Relaxed structures from a DFT study of NiAl (Pm-3m); in shear on (110) along [1-11]

They can include metastable forms, forms that only their symmetry keeps from distorting, and reference structures, such as a clean host or a free molecule. Many lattices were held, and may come from another functional.

The crystal (NiAl), relaxed in r2SCAN with its shear strain held at 1.4% and its other strains free:
{"group": "P-1", "cell": {"a": 2.84, "b": 2.86, "c": 2.882, "alpha": 89.87, "beta": 90.0, "gamma": 89.86}, "sites": [["Al", "1h", 0.5, 0.5, 0.5], ["Ni", "1a", 0, 0, 0]]}

The crystal (NiAl), relaxed in r2SCAN with its shear strain held at 3.5% and its other strains free:
{"group": "P-1", "cell": {"a": 2.813, "b": 2.852, "c": 2.919, "alpha": 89.69, "beta": 89.97, "gamma": 89.66}, "sites": [["Al", "1h", 0.5, 0.5, 0.5], ["Ni", "1a", 0, 0, 0]]}

The crystal (NiAl), relaxed in r2SCAN with its shear strain held at 7% and its other strains free:
{"group": "P-1", "cell": {"a": 2.772, "b": 2.834, "c": 2.985, "alpha": 89.45, "beta": 89.88, "gamma": 89.31}, "sites": [["Al", "1h", 0.5, 0.5, 0.5], ["Ni", "1a", 0, 0, 0]]}

The crystal (NiAl), relaxed in r2SCAN with its shear strain held at 10.5% and its other strains free:
{"group": "P-1", "cell": {"a": 2.735, "b": 2.812, "c": 3.055, "alpha": 89.23, "beta": 89.76, "gamma": 88.96}, "sites": [["Al", "1h", 0.5, 0.5, 0.5], ["Ni", "1a", 0, 0, 0]]}

The crystal (NiAl), relaxed in r2SCAN with its shear strain held at 14% and its other strains free:
{"group": "P-1", "cell": {"a": 2.703, "b": 2.784, "c": 3.129, "alpha": 89.07, "beta": 89.59, "gamma": 88.62}, "sites": [["Al", "1h", 0.5, 0.5, 0.5], ["Ni", "1a", 0, 0, 0]]}

The crystal (NiAl), relaxed in r2SCAN with its shear strain held at 17.5% and its other strains free:
{"group": "P-1", "cell": {"a": 2.672, "b": 2.756, "c": 3.204, "alpha": 88.91, "beta": 89.4, "gamma": 88.25}, "sites": [["Al", "1h", 0.5, 0.5, 0.5], ["Ni", "1a", 0, 0, 0]]}

The crystal (NiAl), relaxed in r2SCAN with its shear strain held at 21% and its other strains free:
{"group": "P-1", "cell": {"a": 2.646, "b": 2.728, "c": 3.278, "alpha": 88.75, "beta": 89.16, "gamma": 87.74}, "sites": [["Al", "1h", 0.5, 0.5, 0.5], ["Ni", "1a", 0, 0, 0]]}

The crystal (NiAl), relaxed in r2SCAN with its shear strain held at 24.5% and its other strains free:
{"group": "P-1", "cell": {"a": 2.622, "b": 2.702, "c": 3.349, "alpha": 88.56, "beta": 88.86, "gamma": 87.05}, "sites": [["Al", "1h", 0.5, 0.5, 0.5], ["Ni", "1a", 0, 0, 0]]}

The crystal (NiAl), relaxed in r2SCAN with its shear strain held at 28% and its other strains free:
{"group": "P-1", "cell": {"a": 2.602, "b": 2.677, "c": 3.418, "alpha": 88.37, "beta": 88.53, "gamma": 86.22}, "sites": [["Al", "1h", 0.5, 0.5, 0.5], ["Ni", "1a", 0, 0, 0]]}

The crystal (NiAl), relaxed in r2SCAN with its shear strain held at 31.5% and its other strains free:
{"group": "P-1", "cell": {"a": 2.585, "b": 2.652, "c": 3.485, "alpha": 88.18, "beta": 88.17, "gamma": 85.15}, "sites": [["Al", "1h", 0.5, 0.5, 0.5], ["Ni", "1a", 0, 0, 0]]}

The crystal (NiAl), relaxed in r2SCAN with its shear strain held at 35% and its other strains free:
{"group": "P-1", "cell": {"a": 2.574, "b": 2.634, "c": 3.543, "alpha": 87.91, "beta": 87.73, "gamma": 83.66}, "sites": [["Al", "1h", 0.5, 0.5, 0.5], ["Ni", "1a", 0, 0, 0]]}

The crystal (NiAl), relaxed in r2SCAN with its shear strain held at 38.5% and its other strains free:
{"group": "P-1", "cell": {"a": 2.569, "b": 2.617, "c": 3.597, "alpha": 87.56, "beta": 87.25, "gamma": 81.84}, "sites": [["Al", "1h", 0.5, 0.5, 0.5], ["Ni", "1a", 0, 0, 0]]}

The crystal (NiAl), relaxed in r2SCAN with its shear strain held at 36.75% and its other strains free:
{"group": "P-1", "cell": {"a": 2.571, "b": 2.625, "c": 3.571, "alpha": 87.75, "beta": 87.51, "gamma": 82.78}, "sites": [["Al", "1h", 0.5, 0.5, 0.5], ["Ni", "1a", 0, 0, 0]]}

The crystal (NiAl), relaxed in r2SCAN with its shear strain held at 33.86% and its other strains free:
{"group": "P-1", "cell": {"a": 2.577, "b": 2.639, "c": 3.525, "alpha": 88.0, "beta": 87.89, "gamma": 84.19}, "sites": [["Al", "1h", 0.5, 0.5, 0.5], ["Ni", "1a", 0, 0, 0]]}

The crystal (NiAl), relaxed in r2SCAN with its shear strain held at 29.75% and its other strains free:
{"group": "P-1", "cell": {"a": 2.593, "b": 2.666, "c": 3.451, "alpha": 88.25, "beta": 88.32, "gamma": 85.7}, "sites": [["Al", "1h", 0.5, 0.5, 0.5], ["Ni", "1a", 0, 0, 0]]}

The crystal (NiAl), relaxed in r2SCAN with its shear strain held at 28.88% and its other strains free:
{"group": "P-1", "cell": {"a": 2.597, "b": 2.672, "c": 3.434, "alpha": 88.31, "beta": 88.43, "gamma": 85.95}, "sites": [["Al", "1h", 0.5, 0.5, 0.5], ["Ni", "1a", 0, 0, 0]]}

The crystal (NiAl), relaxed in PBEsol with its shear strain held at 1.4% and its other strains free:
{"group": "P-1", "cell": {"a": 2.843, "b": 2.863, "c": 2.886, "alpha": 89.87, "beta": 89.99, "gamma": 89.86}, "sites": [["Al", "1h", 0.5, 0.5, 0.5], ["Ni", "1a", 0, 0, 0]]}

The crystal (NiAl), relaxed in PBEsol with its shear strain held at 3.5% and its other strains free:
{"group": "P-1", "cell": {"a": 2.815, "b": 2.857, "c": 2.922, "alpha": 89.69, "beta": 89.97, "gamma": 89.66}, "sites": [["Al", "1h", 0.5, 0.5, 0.5], ["Ni", "1a", 0, 0, 0]]}

The crystal (NiAl), relaxed in PBEsol with its shear strain held at 7% and its other strains free:
{"group": "P-1", "cell": {"a": 2.774, "b": 2.839, "c": 2.988, "alpha": 89.44, "beta": 89.88, "gamma": 89.32}, "sites": [["Al", "1h", 0.5, 0.5, 0.5], ["Ni", "1a", 0, 0, 0]]}

The crystal (NiAl), relaxed in PBEsol with its shear strain held at 10.5% and its other strains free:
{"group": "P-1", "cell": {"a": 2.739, "b": 2.813, "c": 3.059, "alpha": 89.24, "beta": 89.75, "gamma": 88.98}, "sites": [["Al", "1h", 0.5, 0.5, 0.5], ["Ni", "1a", 0, 0, 0]]}

The crystal (NiAl), relaxed in PBEsol with its shear strain held at 14% and its other strains free:
{"group": "P-1", "cell": {"a": 2.706, "b": 2.787, "c": 3.133, "alpha": 89.05, "beta": 89.59, "gamma": 88.62}, "sites": [["Al", "1h", 0.5, 0.5, 0.5], ["Ni", "1a", 0, 0, 0]]}

The crystal (NiAl), relaxed in PBEsol with its shear strain held at 17.5% and its other strains free:
{"group": "P-1", "cell": {"a": 2.676, "b": 2.759, "c": 3.207, "alpha": 88.88, "beta": 89.38, "gamma": 88.2}, "sites": [["Al", "1h", 0.5, 0.5, 0.5], ["Ni", "1a", 0, 0, 0]]}

The crystal (NiAl), relaxed in PBEsol with its shear strain held at 21% and its other strains free:
{"group": "P-1", "cell": {"a": 2.649, "b": 2.733, "c": 3.28, "alpha": 88.71, "beta": 89.13, "gamma": 87.67}, "sites": [["Al", "1h", 0.5, 0.5, 0.5], ["Ni", "1a", 0, 0, 0]]}

The crystal (NiAl), relaxed in PBEsol with its shear strain held at 24.5% and its other strains free:
{"group": "P-1", "cell": {"a": 2.626, "b": 2.708, "c": 3.348, "alpha": 88.48, "beta": 88.79, "gamma": 86.91}, "sites": [["Al", "1h", 0.5, 0.5, 0.5], ["Ni", "1a", 0, 0, 0]]}

The crystal (NiAl), relaxed in PBEsol with its shear strain held at 28% and its other strains free:
{"group": "P-1", "cell": {"a": 2.606, "b": 2.683, "c": 3.417, "alpha": 88.26, "beta": 88.42, "gamma": 86.07}, "sites": [["Al", "1h", 0.5, 0.5, 0.5], ["Ni", "1a", 0, 0, 0]]}

The crystal (NiAl), relaxed in PBEsol with its shear strain held at 31.5% and its other strains free:
{"group": "P-1", "cell": {"a": 2.59, "b": 2.66, "c": 3.482, "alpha": 88.01, "beta": 88.0, "gamma": 84.96}, "sites": [["Al", "1h", 0.5, 0.5, 0.5], ["Ni", "1a", 0, 0, 0]]}

The crystal (NiAl), relaxed in PBEsol with its shear strain held at 38.5% and its other strains free:
{"group": "P-1", "cell": {"a": 2.574, "b": 2.627, "c": 3.591, "alpha": 87.29, "beta": 86.97, "gamma": 81.66}, "sites": [["Al", "1h", 0.5, 0.5, 0.5], ["Ni", "1a", 0, 0, 0]]}

The crystal (NiAl), relaxed in PBEsol with its shear strain held at 36.75% and its other strains free:
{"group": "P-1", "cell": {"a": 2.576, "b": 2.635, "c": 3.565, "alpha": 87.5, "beta": 87.23, "gamma": 82.56}, "sites": [["Al", "1h", 0.5, 0.5, 0.5], ["Ni", "1a", 0, 0, 0]]}

The crystal (NiAl), relaxed in PBEsol with its shear strain held at 35% and its other strains free:
{"group": "P-1", "cell": {"a": 2.579, "b": 2.642, "c": 3.539, "alpha": 87.69, "beta": 87.51, "gamma": 83.46}, "sites": [["Al", "1h", 0.5, 0.5, 0.5], ["Ni", "1a", 0, 0, 0]]}

The crystal (NiAl), relaxed in PBEsol with its shear strain held at 33.86% and its other strains free:
{"group": "P-1", "cell": {"a": 2.582, "b": 2.647, "c": 3.522, "alpha": 87.81, "beta": 87.69, "gamma": 84.0}, "sites": [["Al", "1h", 0.5, 0.5, 0.5], ["Ni", "1a", 0, 0, 0]]}

The crystal (NiAl), relaxed in PBEsol with its shear strain held at 29.75% and its other strains free:
{"group": "P-1", "cell": {"a": 2.597, "b": 2.672, "c": 3.449, "alpha": 88.12, "beta": 88.2, "gamma": 85.55}, "sites": [["Al", "1h", 0.5, 0.5, 0.5], ["Ni", "1a", 0, 0, 0]]}

The crystal (NiAl), relaxed in RPBE with its shear strain held at 1.4% and its other strains free:
{"group": "P-1", "cell": {"a": 2.895, "b": 2.915, "c": 2.938, "alpha": 89.87, "beta": 89.99, "gamma": 89.87}, "sites": [["Al", "1h", 0.5, 0.5, 0.5], ["Ni", "1a", 0, 0, 0]]}

The crystal (NiAl), relaxed in RPBE with its shear strain held at 3.5% and its other strains free:
{"group": "P-1", "cell": {"a": 2.866, "b": 2.909, "c": 2.975, "alpha": 89.7, "beta": 89.97, "gamma": 89.67}, "sites": [["Al", "1h", 0.5, 0.5, 0.5], ["Ni", "1a", 0, 0, 0]]}

The crystal (NiAl), relaxed in RPBE with its shear strain held at 7% and its other strains free:
{"group": "P-1", "cell": {"a": 2.825, "b": 2.889, "c": 3.043, "alpha": 89.45, "beta": 89.88, "gamma": 89.34}, "sites": [["Al", "1h", 0.5, 0.5, 0.5], ["Ni", "1a", 0, 0, 0]]}

The crystal (NiAl), relaxed in RPBE with its shear strain held at 10.5% and its other strains free:
{"group": "P-1", "cell": {"a": 2.788, "b": 2.863, "c": 3.116, "alpha": 89.25, "beta": 89.76, "gamma": 89.02}, "sites": [["Al", "1h", 0.5, 0.5, 0.5], ["Ni", "1a", 0, 0, 0]]}

The crystal (NiAl), relaxed in RPBE with its shear strain held at 14% and its other strains free:
{"group": "P-1", "cell": {"a": 2.755, "b": 2.836, "c": 3.191, "alpha": 89.07, "beta": 89.59, "gamma": 88.67}, "sites": [["Al", "1h", 0.5, 0.5, 0.5], ["Ni", "1a", 0, 0, 0]]}

The crystal (NiAl), relaxed in RPBE with its shear strain held at 17.5% and its other strains free:
{"group": "P-1", "cell": {"a": 2.724, "b": 2.809, "c": 3.267, "alpha": 88.89, "beta": 89.39, "gamma": 88.27}, "sites": [["Al", "1h", 0.5, 0.5, 0.5], ["Ni", "1a", 0, 0, 0]]}

The crystal (NiAl), relaxed in RPBE with its shear strain held at 21% and its other strains free:
{"group": "P-1", "cell": {"a": 2.697, "b": 2.782, "c": 3.341, "alpha": 88.71, "beta": 89.15, "gamma": 87.74}, "sites": [["Al", "1h", 0.5, 0.5, 0.5], ["Ni", "1a", 0, 0, 0]]}

The crystal (NiAl), relaxed in RPBE with its shear strain held at 24.5% and its other strains free:
{"group": "P-1", "cell": {"a": 2.673, "b": 2.757, "c": 3.412, "alpha": 88.48, "beta": 88.81, "gamma": 87.02}, "sites": [["Al", "1h", 0.5, 0.5, 0.5], ["Ni", "1a", 0, 0, 0]]}

The crystal (NiAl), relaxed in RPBE with its shear strain held at 28% and its other strains free:
{"group": "P-1", "cell": {"a": 2.653, "b": 2.733, "c": 3.481, "alpha": 88.24, "beta": 88.42, "gamma": 86.17}, "sites": [["Al", "1h", 0.5, 0.5, 0.5], ["Ni", "1a", 0, 0, 0]]}

The crystal (NiAl), relaxed in RPBE with its shear strain held at 31.5% and its other strains free:
{"group": "P-1", "cell": {"a": 2.637, "b": 2.709, "c": 3.547, "alpha": 87.96, "beta": 87.97, "gamma": 85.08}, "sites": [["Al", "1h", 0.5, 0.5, 0.5], ["Ni", "1a", 0, 0, 0]]}

The crystal (NiAl), relaxed in RPBE with its shear strain held at 38.5% and its other strains free:
{"group": "P-1", "cell": {"a": 2.622, "b": 2.677, "c": 3.659, "alpha": 87.21, "beta": 86.89, "gamma": 81.8}, "sites": [["Al", "1h", 0.5, 0.5, 0.5], ["Ni", "1a", 0, 0, 0]]}

The crystal (NiAl), relaxed in RPBE with its shear strain held at 36.75% and its other strains free:
{"group": "P-1", "cell": {"a": 2.623, "b": 2.684, "c": 3.633, "alpha": 87.44, "beta": 87.19, "gamma": 82.74}, "sites": [["Al", "1h", 0.5, 0.5, 0.5], ["Ni", "1a", 0, 0, 0]]}

The crystal (NiAl), relaxed in RPBE with its shear strain held at 35% and its other strains free:
{"group": "P-1", "cell": {"a": 2.626, "b": 2.691, "c": 3.606, "alpha": 87.64, "beta": 87.47, "gamma": 83.62}, "sites": [["Al", "1h", 0.5, 0.5, 0.5], ["Ni", "1a", 0, 0, 0]]}
